Relaxed structures from a DFT study of Ru substituting for Al at the Σ5 (310)[001] symmetric tilt grain boundary in θ-CuAl2

They can include metastable forms and reference structures, such as a clean host or a free molecule. Learned potentials proposed many of the starting structures, and made any amorphous part.

A periodic cell (111 Al, 56 Cu and 1 Ru atoms), relaxed in r2SCAN with the first 28 atoms held:
168
Lattice="9.5995 0 0 -2.3999 9.4891 0 0 0 26.7024" pbc="T T T"
Cu 1.197 1.057 0
Cu 3.603 1.057 0
Cu 5.996 1.057 0
Cu 8.403 1.057 0
Al 0 3.394 0
Al 4.8 3.394 0
Al 2.4 5.23 0
Al 7.2 5.23 0
Al 0 6.384 0
Al 4.8 6.384 0
Al 2.4 8.301 0
Al 7.2 8.301 0
Al 0 8.804 1.514
Al 4.8 8.804 1.514
Al 2.4 2.554 1.641
Al 7.2 2.554 1.641
Cu -1.173 4.744 1.987
Cu 1.174 4.744 1.987
Cu 3.627 4.744 1.987
Cu 5.973 4.744 1.987
Cu -1.173 4.744 24.716
Cu 1.174 4.744 24.716
Cu 3.627 4.744 24.716
Cu 5.973 4.744 24.716
Al 2.4 2.554 25.062
Al 7.2 2.554 25.062
Al 0 8.804 25.188
Al 4.8 8.804 25.188
Al 0.001 0.725 2.246
Al 4.798 0.724 2.247
Al 7.198 6.949 2.277
Al 2.399 6.95 2.276
Al -0.01 3.113 3.519
Al 4.792 3.114 3.521
Al -0.004 6.301 3.62
Al 4.795 6.3 3.624
Cu -1.202 8.56 3.795
Cu 1.19 8.562 3.793
Cu 3.598 8.562 3.801
Cu 5.988 8.563 3.793
Al 2.391 1.306 4.078
Al 7.191 1.307 4.083
Al 2.392 4.495 4.22
Al 7.195 4.497 4.218
Al 2.389 6.931 5.385
Al 7.185 6.933 5.389
Al -0.012 0.59 5.468
Al 4.787 0.593 5.475
Cu 1.18 2.826 5.733
Cu 3.582 2.829 5.738
Cu 5.983 2.833 5.741
Cu 8.378 2.829 5.746
Al -0.022 5.075 6.004
Al 4.785 5.081 6.013
Al -0.016 8.273 6.056
Al 4.785 8.291 6.063
Al 2.377 1.189 7.295
Al 7.159 1.196 7.314
Al 2.381 4.408 7.338
Al 7.176 4.404 7.369
Cu -1.218 6.641 7.633
Cu 1.18 6.642 7.621
Cu 3.582 6.659 7.627
Cu 5.984 6.663 7.635
Al 2.367 8.892 7.904
Al 7.175 8.887 7.891
Al -0.028 2.54 7.974
Al 4.769 2.552 7.982
Al 4.822 4.994 9.139
Al 0.001 4.974 9.161
Al -0.025 8.161 9.291
Al 4.752 8.187 9.288
Cu 1.182 0.908 9.554
Cu 3.564 0.915 9.557
Cu 8.351 0.903 9.561
Cu 5.955 0.96 9.606
Al 2.399 3.169 9.715
Al 7.196 3.18 9.772
Al 2.397 6.387 9.836
Al 7.243 6.354 9.87
Al -0.018 2.498 11.019
Al 2.337 8.755 11.101
Al 7.224 8.777 11.119
Al 4.696 2.571 11.175
Cu 1.274 4.71 11.331
Cu 3.614 4.789 11.31
Cu 6.099 4.735 11.355
Cu -1.139 4.685 11.506
Al 0.037 6.882 11.723
Al 4.839 6.937 11.707
Al 7.174 0.691 11.85
Al 2.405 0.82 11.878
Al 7.238 6.121 13.35
Al -0.021 1.121 13.353
Al 4.805 1.062 13.354
Ru 3.055 2.851 13.354
Al 7.323 3.181 13.352
Al 0.443 3.77 13.353
Al 4.863 4.471 13.352
Al 2.414 5.955 13.35
Cu 1.211 8.335 13.352
Cu -1.176 8.43 13.353
Cu 3.592 8.381 13.354
Cu 6.001 8.436 13.351
Al 2.4 0.818 14.827
Al 7.174 0.69 14.855
Al 0.034 6.882 14.983
Al 4.84 6.937 14.998
Cu -1.14 4.687 15.196
Cu 1.273 4.712 15.372
Cu 6.098 4.737 15.35
Cu 3.612 4.79 15.394
Al 4.695 2.571 15.534
Al 2.331 8.758 15.605
Al 7.219 8.779 15.585
Al -0.02 2.5 15.685
Al 7.243 6.356 16.836
Al 7.192 3.181 16.936
Al 2.394 6.385 16.869
Al 2.392 3.168 16.988
Cu 1.178 0.909 17.15
Cu 3.559 0.916 17.147
Cu 8.348 0.905 17.144
Cu 5.951 0.96 17.098
Al -0.024 8.163 17.416
Al 4.753 8.19 17.416
Al 0 4.977 17.543
Al 4.82 4.994 17.567
Al -0.029 2.541 18.729
Al 4.766 2.551 18.722
Al 2.362 8.894 18.803
Al 7.173 8.888 18.812
Cu -1.219 6.643 19.072
Cu 1.18 6.642 19.084
Cu 3.582 6.661 19.077
Cu 5.983 6.665 19.069
Al 7.178 4.406 19.335
Al 2.374 1.187 19.408
Al 7.157 1.196 19.391
Al 2.384 4.409 19.364
Al -0.014 8.274 20.646
Al 4.785 8.291 20.642
Al -0.025 5.076 20.701
Al 4.783 5.082 20.691
Cu 1.18 2.827 20.97
Cu 3.581 2.827 20.964
Cu 5.983 2.836 20.962
Cu 8.378 2.828 20.956
Al -0.013 0.591 21.235
Al 4.79 0.594 21.23
Al 2.387 6.932 21.319
Al 7.183 6.932 21.314
Al 2.393 4.495 22.484
Al 7.195 4.497 22.485
Al 2.388 1.305 22.624
Al 7.188 1.308 22.619
Cu -1.201 8.56 22.906
Cu 1.19 8.562 22.913
Cu 3.599 8.561 22.901
Cu 5.989 8.564 22.912
Al -0.002 6.301 23.082
Al 4.798 6.302 23.078
Al -0.013 3.116 23.183
Al 4.793 3.117 23.18
Al 2.401 6.949 24.426
Al 7.196 6.946 24.425
Al 0 0.728 24.456
Al 4.801 0.724 24.454

A periodic cell (111 Al, 56 Cu and 1 Ru atoms), relaxed in r2SCAN with the first 28 atoms held:
168
Lattice="9.5995 0 0 -2.3999 9.4891 0 0 0 26.7024" pbc="T T T"
Cu 1.197 1.057 0
Cu 3.603 1.057 0
Cu 5.996 1.057 0
Cu 8.403 1.057 0
Al 0 3.394 0
Al 4.8 3.394 0
Al 2.4 5.23 0
Al 7.2 5.23 0
Al 0 6.384 0
Al 4.8 6.384 0
Al 2.4 8.301 0
Al 7.2 8.301 0
Al 0 8.804 1.514
Al 4.8 8.804 1.514
Al 2.4 2.554 1.641
Al 7.2 2.554 1.641
Cu -1.173 4.744 1.987
Cu 1.174 4.744 1.987
Cu 3.627 4.744 1.987
Cu 5.973 4.744 1.987
Cu -1.173 4.744 24.716
Cu 1.174 4.744 24.716
Cu 3.627 4.744 24.716
Cu 5.973 4.744 24.716
Al 2.4 2.554 25.062
Al 7.2 2.554 25.062
Al 0 8.804 25.188
Al 4.8 8.804 25.188
Al 0 0.732 2.247
Al 4.8 0.73 2.249
Al 2.4 6.952 2.274
Al 7.199 6.95 2.276
Al -0.004 3.117 3.527
Al 4.792 3.116 3.526
Al 0 6.304 3.62
Al 4.796 6.304 3.621
Cu -1.2 8.565 3.795
Cu 1.191 8.565 3.796
Cu 3.6 8.562 3.795
Cu 5.991 8.566 3.793
Al 2.397 1.313 4.086
Al 7.193 1.311 4.081
Al 2.396 4.502 4.221
Al 7.195 4.499 4.222
Al 2.382 6.934 5.399
Al 7.184 6.945 5.379
Al -0.007 0.6 5.468
Al 4.789 0.596 5.47
Cu 5.986 2.835 5.741
Cu 8.389 2.833 5.741
Cu 1.194 2.839 5.75
Cu 3.584 2.836 5.753
Al -0.008 5.081 6.013
Al 4.771 5.08 6.017
Al -0.01 8.29 6.06
Al 4.779 8.288 6.06
Al 2.379 1.196 7.309
Al 7.183 1.207 7.307
Al 7.18 4.411 7.347
Al 2.378 4.395 7.411
Cu -1.222 6.662 7.608
Cu 1.173 6.65 7.648
Cu 3.572 6.65 7.645
Cu 5.973 6.659 7.606
Al 2.369 8.887 7.884
Al 7.179 8.893 7.895
Al 4.785 2.546 7.985
Al -0.022 2.552 7.983
Al -0.01 4.985 9.151
Al 4.745 4.992 9.155
Al -0.026 8.172 9.29
Al 4.768 8.177 9.27
Cu 1.183 0.925 9.562
Cu 3.566 0.916 9.559
Cu 5.977 0.909 9.564
Cu 8.367 0.92 9.573
Al 7.179 3.184 9.732
Al 2.373 3.181 9.827
Al 7.173 6.388 9.81
Al 2.363 6.291 9.905
Al -0.018 2.5 11.074
Al 4.769 2.478 11.07
Al 2.332 8.744 11.093
Al 7.21 8.773 11.103
Cu 5.988 4.758 11.28
Cu 8.361 4.794 11.289
Cu 3.574 4.644 11.535
Cu 1.164 4.678 11.536
Al 4.757 6.864 11.648
Al -0.007 6.928 11.728
Al 7.171 0.55 11.815
Al 2.376 0.776 11.874
Al 7.189 6.018 13.295
Al 2.331 6.103 13.334
Cu 3.55 8.276 13.285
Cu 6.009 8.26 13.29
Cu -1.226 8.486 13.343
Cu 1.168 8.495 13.345
Al -0.265 1.109 13.444
Al 5.015 1.106 13.448
Al 2.347 3.192 13.362
Al -0.58 3.805 13.36
Al 5.309 3.795 13.36
Ru 7.174 2.42 14.691
Al 2.378 0.785 14.806
Al 4.741 6.826 14.932
Al -0.022 6.927 14.935
Al 7.178 0.052 15.02
Cu 3.56 4.663 15.146
Cu 1.159 4.691 15.15
Cu 5.997 4.821 15.403
Cu 8.351 4.842 15.399
Al 2.256 8.646 15.63
Al 7.297 8.675 15.632
Al -0.031 2.592 15.723
Al 4.779 2.577 15.731
Al 2.358 6.25 16.804
Al 2.373 3.201 16.886
Al 7.179 6.364 16.942
Cu 1.186 0.931 17.127
Cu 3.564 0.912 17.123
Cu 5.979 0.874 17.121
Cu 8.37 0.893 17.122
Al 7.171 3.241 17.077
Al 4.783 8.119 17.416
Al -0.031 8.169 17.432
Al -0.018 5.001 17.549
Al 4.755 4.987 17.55
Al -0.029 2.54 18.721
Al 4.791 2.527 18.72
Al 2.368 8.875 18.803
Al 7.178 8.889 18.806
Cu 1.174 6.637 19.06
Cu 3.569 6.643 19.05
Cu -1.216 6.663 19.123
Cu 5.967 6.663 19.112
Al 2.38 4.385 19.282
Al 2.38 1.197 19.382
Al 7.182 1.202 19.392
Al 7.181 4.439 19.417
Al -0.009 8.301 20.64
Al 4.78 8.296 20.64
Al -0.006 5.078 20.704
Al 4.761 5.079 20.697
Cu 1.192 2.837 20.945
Cu 3.582 2.832 20.94
Cu 5.985 2.83 20.969
Cu 8.389 2.828 20.968
Al -0.01 0.597 21.234
Al 4.793 0.591 21.225
Al 2.382 6.933 21.306
Al 7.18 6.944 21.338
Al 2.397 4.502 22.479
Al 7.196 4.495 22.488
Al 2.393 1.312 22.612
Al 7.186 1.309 22.624
Cu -1.199 8.569 22.91
Cu 1.189 8.566 22.905
Cu 3.598 8.561 22.904
Cu 5.989 8.57 22.913
Al 0.001 6.308 23.088
Al 4.796 6.305 23.084
Al 0.002 3.12 23.174
Al 4.787 3.118 23.174
Al 2.395 6.95 24.427
Al 7.197 6.95 24.426
Al 0.002 0.731 24.457
Al 4.8 0.73 24.452

A periodic cell (112 Al and 56 Cu atoms), relaxed in r2SCAN with the first 28 atoms held:
168
Lattice="9.5995 0 0 -2.3999 9.4891 0 0 0 26.7024" pbc="T T T"
Cu 1.197 1.057 0
Cu 3.603 1.057 0
Cu 5.996 1.057 0
Cu 8.403 1.057 0
Al 0 3.394 0
Al 4.8 3.394 0
Al 2.4 5.23 0
Al 7.2 5.23 0
Al 0 6.384 0
Al 4.8 6.384 0
Al 2.4 8.301 0
Al 7.2 8.301 0
Al 0 8.804 1.514
Al 4.8 8.804 1.514
Al 2.4 2.554 1.641
Al 7.2 2.554 1.641
Cu -1.173 4.744 1.987
Cu 1.174 4.744 1.987
Cu 3.627 4.744 1.987
Cu 5.973 4.744 1.987
Cu -1.173 4.744 24.716
Cu 1.174 4.744 24.716
Cu 3.627 4.744 24.716
Cu 5.973 4.744 24.716
Al 2.4 2.554 25.062
Al 7.2 2.554 25.062
Al 0 8.804 25.188
Al 4.8 8.804 25.188
Al 0.001 0.73 2.245
Al 4.8 0.73 2.245
Al 2.399 6.948 2.275
Al 7.199 6.948 2.275
Al -0.004 3.116 3.52
Al 4.796 3.116 3.52
Al -0.003 6.302 3.619
Al 4.797 6.302 3.619
Cu -1.199 8.562 3.79
Cu 1.192 8.563 3.791
Cu 3.601 8.562 3.79
Cu 5.992 8.563 3.791
Al 2.398 1.308 4.079
Al 7.198 1.308 4.078
Al 2.398 4.496 4.217
Al 7.197 4.496 4.217
Al 2.386 6.935 5.38
Al 7.186 6.935 5.381
Al -0.006 0.594 5.465
Al 4.794 0.594 5.465
Cu 1.193 2.83 5.735
Cu 3.591 2.829 5.737
Cu 5.993 2.83 5.734
Cu 8.39 2.828 5.736
Al -0.015 5.075 6.004
Al 4.785 5.075 6.004
Al -0.013 8.286 6.053
Al 4.787 8.285 6.053
Al 2.383 1.197 7.3
Al 7.182 1.198 7.299
Al 2.384 4.408 7.35
Al 7.183 4.407 7.349
Cu -1.222 6.655 7.617
Cu 1.176 6.653 7.618
Cu 3.578 6.655 7.616
Cu 5.976 6.652 7.619
Al 2.375 8.889 7.887
Al 7.175 8.889 7.888
Al -0.017 2.548 7.973
Al 4.783 2.549 7.973
Al -0.029 4.987 9.137
Al 4.771 4.987 9.137
Al -0.028 8.173 9.276
Al 4.771 8.173 9.276
Cu 1.177 0.919 9.562
Cu 3.568 0.921 9.563
Cu 5.977 0.919 9.56
Cu 8.368 0.92 9.561
Al 2.371 3.181 9.734
Al 7.171 3.181 9.733
Al 2.373 6.367 9.833
Al 7.173 6.367 9.834
Al -0.032 2.534 11.08
Al 4.771 2.534 11.079
Al 2.368 8.753 11.106
Al 7.169 8.753 11.107
Cu 1.194 4.739 11.366
Cu 3.541 4.737 11.366
Cu 5.995 4.739 11.368
Cu 8.34 4.736 11.366
Al -0.032 6.93 11.717
Al 4.769 6.931 11.717
Al 2.37 0.683 11.838
Al 7.17 0.681 11.835
Al -0.031 1.182 13.355
Al 4.769 1.181 13.354
Al 2.366 3.102 13.358
Al 7.167 3.1 13.354
Al 4.766 4.25 13.354
Al -0.034 4.255 13.354
Al 2.364 6.095 13.35
Al 7.164 6.095 13.35
Cu -1.237 8.428 13.353
Cu 1.17 8.429 13.351
Cu 3.563 8.429 13.352
Cu 5.97 8.43 13.352
Al 2.368 0.678 14.869
Al 7.168 0.681 14.866
Al -0.033 6.932 14.99
Al 4.766 6.931 14.989
Cu 1.192 4.743 15.34
Cu 3.537 4.742 15.339
Cu 5.991 4.743 15.34
Cu 8.337 4.743 15.34
Al -0.033 2.539 15.627
Al 4.766 2.538 15.627
Al 2.367 8.759 15.598
Al 7.163 8.759 15.599
Al 2.37 6.368 16.873
Al 7.169 6.368 16.873
Al 2.365 3.183 16.974
Al 7.165 3.183 16.972
Cu 1.173 0.922 17.141
Cu 3.564 0.924 17.143
Cu 5.973 0.923 17.141
Cu 8.364 0.924 17.143
Al -0.028 8.178 17.43
Al 4.772 8.178 17.429
Al -0.032 4.989 17.57
Al 4.767 4.989 17.57
Al -0.019 2.551 18.731
Al 4.781 2.551 18.731
Al 2.37 8.891 18.817
Al 7.17 8.891 18.817
Cu -1.224 6.658 19.088
Cu 1.174 6.653 19.087
Cu 3.576 6.658 19.088
Cu 5.974 6.653 19.087
Al 2.379 1.198 19.405
Al 7.179 1.197 19.406
Al 2.384 4.41 19.355
Al 7.184 4.409 19.354
Al -0.013 8.287 20.65
Al 4.787 8.287 20.65
Al -0.019 5.076 20.7
Al 4.781 5.076 20.701
Cu 1.192 2.833 20.968
Cu 3.589 2.828 20.966
Cu 5.991 2.833 20.968
Cu 8.389 2.828 20.967
Al -0.005 0.595 21.237
Al 4.795 0.595 21.237
Al 2.385 6.935 21.324
Al 7.184 6.935 21.324
Al 2.398 4.497 22.486
Al 7.197 4.497 22.485
Al 2.393 1.307 22.623
Al 7.193 1.307 22.623
Cu -1.198 8.562 22.912
Cu 1.193 8.564 22.914
Cu 3.602 8.562 22.912
Cu 5.992 8.564 22.914
Al 0 6.303 23.082
Al 4.8 6.303 23.082
Al -0.004 3.118 23.182
Al 4.796 3.118 23.182
Al 2.399 6.947 24.428
Al 7.198 6.947 24.428
Al 0.002 0.728 24.457
Al 4.802 0.727 24.457

A slab (111 Al, 56 Cu and 1 Ru atoms), relaxed in r2SCAN with the first 28 atoms held:
168
Lattice="9.5995 0 0 -2.3999 9.4891 0 0 0 38.23" pbc="T T F"
Cu -1.171 4.779 16.171
Cu 1.175 4.779 16.171
Cu 3.628 4.779 16.171
Cu 5.974 4.779 16.171
Al 2.402 2.585 16.505
Al 7.201 2.585 16.505
Al 0.002 8.845 16.641
Al 4.801 8.845 16.641
Al 0.002 6.408 18.136
Al 4.801 6.408 18.136
Cu 1.198 1.093 18.152
Cu 3.605 1.093 18.152
Cu 5.998 1.093 18.152
Cu 8.405 1.093 18.152
Al 0.002 3.423 18.158
Al 4.801 3.423 18.158
Al 2.402 5.254 18.166
Al 7.201 5.254 18.166
Al 2.402 8.339 18.163
Al 7.201 8.339 18.163
Al 0.002 8.835 19.67
Al 4.801 8.835 19.67
Al 2.402 2.576 19.808
Al 7.201 2.576 19.808
Cu -1.171 4.767 20.154
Cu 1.176 4.767 20.154
Cu 3.628 4.767 20.154
Cu 5.975 4.767 20.154
Al 2.414 0.145 6.521
Al 7.214 0.145 6.52
Al 0.014 6.919 6.594
Al 4.814 6.92 6.594
Cu -1.175 4.751 6.794
Cu 1.205 4.752 6.792
Cu 3.625 4.752 6.795
Cu 6.005 4.751 6.791
Al 2.416 8.766 7.142
Al 7.215 8.765 7.144
Al 0.014 2.62 7.186
Al 4.813 2.619 7.184
Al 7.211 3.217 8.35
Al 2.416 6.346 8.288
Al 7.215 6.344 8.289
Al 2.412 3.217 8.35
Cu 1.217 0.981 8.63
Cu 3.607 0.981 8.63
Cu 6.016 0.982 8.63
Cu 8.407 0.982 8.63
Al 0.019 5.067 9.024
Al 4.819 5.066 9.024
Al 0.013 8.251 8.979
Al 4.813 8.251 8.979
Al 0.007 2.606 10.169
Al 4.806 2.605 10.168
Al 2.413 8.932 10.277
Al 7.212 8.932 10.278
Cu -1.188 6.699 10.549
Cu 1.219 6.7 10.548
Cu 3.612 6.699 10.547
Cu 6.019 6.7 10.548
Al 2.413 4.452 10.761
Al 7.213 4.453 10.76
Al 2.409 1.227 10.883
Al 7.208 1.227 10.882
Al 0.01 5.128 12.143
Al 4.809 5.128 12.143
Al 0.009 8.324 12.117
Al 4.809 8.325 12.116
Cu 1.207 2.886 12.401
Cu 3.604 2.887 12.404
Cu 6.007 2.887 12.4
Cu 8.403 2.887 12.405
Al 0.004 0.639 12.691
Al 4.804 0.638 12.689
Al 2.413 6.976 12.779
Al 7.213 6.976 12.779
Al 2.4 4.541 13.942
Al 7.201 4.541 13.943
Al 2.404 1.351 14.064
Al 7.203 1.35 14.065
Cu -1.193 8.603 14.37
Cu 1.202 8.601 14.369
Cu 3.606 8.602 14.369
Cu 6.001 8.6 14.369
Al 0.003 6.34 14.54
Al 4.803 6.339 14.54
Al 0.004 3.155 14.627
Al 4.804 3.157 14.627
Al 0 0.772 15.908
Al 4.801 0.772 15.908
Al 2.403 6.984 15.893
Al 7.201 6.984 15.893
Al 0 0.754 20.408
Al 4.803 0.757 20.403
Al 2.402 6.972 20.435
Al 7.204 6.975 20.434
Al -0.002 3.136 21.684
Al 4.809 3.141 21.683
Al 0.002 6.327 21.782
Al 4.803 6.327 21.777
Cu 3.607 8.592 21.949
Cu -1.191 8.586 21.959
Cu 1.201 8.592 21.952
Cu 5.999 8.585 21.959
Al 2.402 1.333 22.238
Al 7.204 1.333 22.251
Al 2.4 4.524 22.373
Al 7.2 4.529 22.386
Al 2.406 6.962 23.531
Al 0.007 0.618 23.637
Al 4.804 0.618 23.636
Al 7.212 6.957 23.559
Cu 1.203 2.857 23.894
Cu 3.605 2.854 23.885
Cu 6.006 2.858 23.911
Cu 8.4 2.862 23.912
Al -0.011 5.113 24.167
Al 4.813 5.109 24.158
Al -0.001 8.324 24.216
Al 4.811 8.324 24.209
Al 2.405 4.479 25.44
Al 2.405 1.233 25.468
Al 7.21 1.22 25.468
Al 7.203 4.42 25.56
Cu 3.613 6.7 25.748
Cu -1.195 6.686 25.817
Cu 1.198 6.706 25.762
Cu 6.003 6.676 25.79
Al 0.01 2.568 26.142
Al 4.797 2.574 26.136
Al 2.405 8.925 26.084
Al 7.204 8.917 26.082
Al -0.004 5.02 27.304
Al 4.794 5.033 27.285
Al 0.036 8.149 27.493
Al 4.787 8.205 27.451
Cu 1.222 0.929 27.742
Cu 3.6 0.954 27.737
Cu 6.019 0.975 27.716
Cu 8.394 0.955 27.714
Al 2.394 3.262 27.778
Al 7.199 3.213 27.946
Al 7.181 6.312 28.021
Al 2.409 6.367 27.956
Al -0.021 2.568 29.188
Al 4.822 2.581 29.202
Al 2.531 8.738 29.186
Al 7.11 8.727 29.17
Cu 1.214 4.782 29.475
Cu 3.58 4.804 29.461
Cu 8.394 4.729 29.597
Cu 5.952 4.755 29.572
Al 2.429 0.064 29.871
Al 4.708 6.977 29.935
Al 0.049 6.83 29.987
Al 7.214 0.831 30.082
Ru 2.406 2.435 30.149
Al 7.124 6.348 31.009
Al 7.133 3.286 31.236
Al 2.45 6.022 31.412
Cu 3.574 8.585 31.432
Cu 6.039 8.589 31.395
Al 0.423 1.123 31.539
Al 4.391 1.124 31.551
Al 0.438 3.842 31.615
Al 4.283 3.864 31.628
Cu 1.271 8.239 31.564
Cu -1.198 8.3 31.559

A slab (111 Al, 56 Cu and 1 Ru atoms), relaxed in r2SCAN with the first 28 atoms held:
168
Lattice="9.5995 0 0 -2.3999 9.4891 0 0 0 38.23" pbc="T T F"
Cu -1.171 4.779 16.171
Cu 1.175 4.779 16.171
Cu 3.628 4.779 16.171
Cu 5.974 4.779 16.171
Al 2.402 2.585 16.505
Al 7.201 2.585 16.505
Al 0.002 8.845 16.641
Al 4.801 8.845 16.641
Al 0.002 6.408 18.136
Al 4.801 6.408 18.136
Cu 1.198 1.093 18.152
Cu 3.605 1.093 18.152
Cu 5.998 1.093 18.152
Cu 8.405 1.093 18.152
Al 0.002 3.423 18.158
Al 4.801 3.423 18.158
Al 2.402 5.254 18.166
Al 7.201 5.254 18.166
Al 2.402 8.339 18.163
Al 7.201 8.339 18.163
Al 0.002 8.835 19.67
Al 4.801 8.835 19.67
Al 2.402 2.576 19.808
Al 7.201 2.576 19.808
Cu -1.171 4.767 20.154
Cu 1.176 4.767 20.154
Cu 3.628 4.767 20.154
Cu 5.975 4.767 20.154
Al 2.41 0.142 6.518
Al 7.21 0.141 6.519
Al 0.008 6.917 6.593
Al 4.808 6.917 6.591
Cu -1.18 4.749 6.793
Cu 3.62 4.749 6.793
Cu 6 4.75 6.79
Cu 1.2 4.75 6.79
Al 2.412 8.763 7.142
Al 7.211 8.763 7.141
Al 0.009 2.618 7.185
Al 4.808 2.618 7.184
Al 2.407 3.215 8.349
Al 7.206 3.215 8.348
Al 2.412 6.343 8.288
Al 7.212 6.343 8.288
Cu 1.213 0.979 8.628
Cu 3.603 0.979 8.629
Cu 6.012 0.98 8.628
Cu 8.402 0.979 8.629
Al 0.015 5.064 9.024
Al 4.814 5.064 9.023
Al 0.009 8.249 8.977
Al 4.81 8.248 8.977
Al 0.003 2.602 10.168
Al 4.802 2.603 10.167
Al 2.41 8.93 10.275
Al 7.209 8.93 10.276
Cu -1.191 6.697 10.547
Cu 1.215 6.698 10.547
Cu 3.608 6.697 10.547
Cu 6.015 6.698 10.548
Al 2.41 4.451 10.759
Al 7.21 4.451 10.76
Al 2.405 1.224 10.881
Al 7.204 1.223 10.882
Al 0.006 5.127 12.142
Al 4.805 5.128 12.144
Al 0.007 8.323 12.116
Al 4.807 8.322 12.117
Cu 1.204 2.885 12.4
Cu 3.601 2.886 12.404
Cu 6.004 2.885 12.4
Cu 8.4 2.885 12.404
Al 0.002 0.637 12.688
Al 4.801 0.637 12.688
Al 2.411 6.974 12.778
Al 7.21 6.974 12.778
Al 2.398 4.54 13.942
Al 7.199 4.54 13.943
Al 2.4 1.349 14.063
Al 7.201 1.35 14.065
Cu -1.195 8.601 14.37
Cu 1.2 8.6 14.368
Cu 3.604 8.602 14.37
Cu 6 8.6 14.368
Al 0.002 6.338 14.538
Al 4.801 6.339 14.54
Al 0.003 3.157 14.627
Al 4.801 3.157 14.627
Al -0.001 0.771 15.908
Al 4.799 0.772 15.908
Al 2.4 6.984 15.892
Al 7.2 6.984 15.893
Al -0.001 0.752 20.402
Al 4.803 0.759 20.41
Al 2.403 6.971 20.428
Al 7.202 6.974 20.433
Al 0.006 3.136 21.672
Al 4.809 3.148 21.695
Al 0.005 6.329 21.776
Al 4.8 6.32 21.79
Cu 1.2 8.582 21.945
Cu 3.608 8.578 21.948
Cu -1.191 8.588 21.95
Cu 6.001 8.582 21.96
Al 2.408 1.336 22.246
Al 7.202 1.332 22.251
Al 2.407 4.532 22.381
Al 7.197 4.54 22.386
Al 0.008 0.637 23.613
Al 4.807 0.623 23.602
Al 2.415 6.948 23.562
Al 7.21 6.957 23.564
Cu 1.211 2.877 23.878
Cu 3.612 2.874 23.92
Cu 6.005 2.875 23.931
Cu 8.403 2.881 23.88
Al 0.009 5.114 24.18
Al 4.808 5.114 24.186
Al 0.012 8.288 24.204
Al 4.804 8.276 24.215
Al 2.394 1.222 25.394
Al 7.232 1.214 25.39
Al 2.393 4.395 25.589
Al 7.232 4.412 25.601
Cu 3.621 6.633 25.828
Cu -1.187 6.689 25.796
Cu 1.214 6.659 25.794
Cu 6.009 6.662 25.823
Al 2.412 8.873 25.986
Al 7.212 8.928 26.034
Al 0.01 2.659 26.106
Al 4.805 2.599 26.185
Al 0.009 5.04 27.347
Al 4.82 5.004 27.44
Al 0.005 8.241 27.42
Al 4.824 8.258 27.407
Cu 3.597 0.909 27.554
Cu 6.027 0.921 27.551
Cu 1.214 1.039 27.623
Cu 8.412 1.046 27.62
Al 2.552 3.221 28.038
Al 7.079 3.224 28.043
Al 7.227 6.435 28.031
Al 2.399 6.451 28.043
Ru 4.814 2.612 29.143
Al 7.205 8.925 29.131
Al 0.012 2.638 29.166
Al 2.42 8.966 29.16
Cu -1.183 4.851 29.59
Cu 1.21 4.854 29.588
Cu 3.618 4.931 29.644
Cu 6.009 4.927 29.645
Al 2.464 0.782 29.824
Al 7.162 0.817 29.83
Al 0.022 7.07 29.884
Al 4.801 7.142 29.878
Al 2.5 3.164 31.033
Al 7.204 6.544 31.039
Al 7.127 3.182 31.056
Al 2.416 6.521 31.076
Cu -1.192 8.685 31.343
Cu 6.02 8.717 31.347
Al 4.804 1.429 31.412
Cu 1.226 8.68 31.39
Cu 3.598 8.71 31.402
Al 0.029 1.354 31.578
Al 0.02 4.002 31.658
Al 4.809 4.138 31.71
